Relaxed point defects in Lu2W3O12 (Pbcn)

Each is one defect in a periodic cell, named by the atoms that it adds and removes. Nearby atoms may have rearranged, and its site needn't be the most stable one. Unless it was free, the lattice is the bulk crystal's, which may come from another functional.

One interstitial Al atom (AlLu8O48W12, net moment 1 μB), relaxed in r2SCAN with the lattice free:
69
Lattice="-0.1712 9.8383 0.1627 0.1928 0.1606 10.0388 13.4514 9.7653 10.4764" pbc="T T T"
O 0.34 1.233 1.299
O 2.512 3.272 2.12
Lu 2.171 7.215 2.843
O 0.553 8.608 2.873
W 2.039 3.637 3.779
O 1.709 5.394 3.822
O 0.54 2.777 4.123
W 4.703 8.535 4.446
O 2.716 8.007 4.769
O 3.274 3.152 4.953
O 4.448 10.072 5.316
O 0.025 7.237 5.591
Lu 4.947 12.069 5.898
Al 1.617 7.931 6.098
O 6.952 11.317 6.334
O 1.169 9.585 6.568
O 7.651 6.187 6.785
O 5.493 13.914 7.066
W 0.185 0.696 7.403
O 2.018 7.026 7.536
W 6.738 5.105 7.862
O 4.413 11.251 7.877
O 8.889 11.011 8.415
O 1.09 1.748 8.495
O 7.713 13.889 8.886
O 5.79 6.046 9.046
O 2.323 4.646 9.148
W 1.974 6.411 9.269
W 4.724 10.765 9.543
O 4.756 8.993 9.706
O 0.462 7.183 9.905
O 6.259 11.485 10.086
Lu 11.606 17.274 10.088
Lu 1.792 2.86 10.237
O 9.676 7.934 10.156
Lu 8.343 12.212 10.189
O 10.441 12.885 10.412
O 3.362 11.396 10.488
O 2.977 6.755 10.833
Lu 5.192 7.157 10.866
O 13.185 13.608 11.04
O 7.078 8.137 11.254
O 11.121 15.556 11.332
O 8.81 10.447 11.378
W 8.745 8.675 11.483
W 11.487 13.83 11.488
O 11.833 8.902 11.586
O 5.881 5.369 11.986
O 7.971 13.427 11.979
W 12.958 9.732 12.671
O 4.435 7.808 12.824
O 9.287 8.15 13.091
W 6.901 14.301 13.103
O 11.275 13.337 13.184
O 12.075 10.455 14.034
O 7.856 15.425 14.09
O 6.064 13.142 14.152
O 6.652 8.374 14.536
Lu 8.534 7.449 15.042
Lu 11.847 12.416 15.057
O 10.561 16.78 15.655
O 9.881 11.991 15.774
O 12.09 14.403 16.046
O 8.996 9.25 16.246
W 11.954 16.111 16.493
W 8.785 10.948 16.716
O 12.584 11.448 16.877
O 11.695 16.264 18.239
O 12.611 9.334 18.762
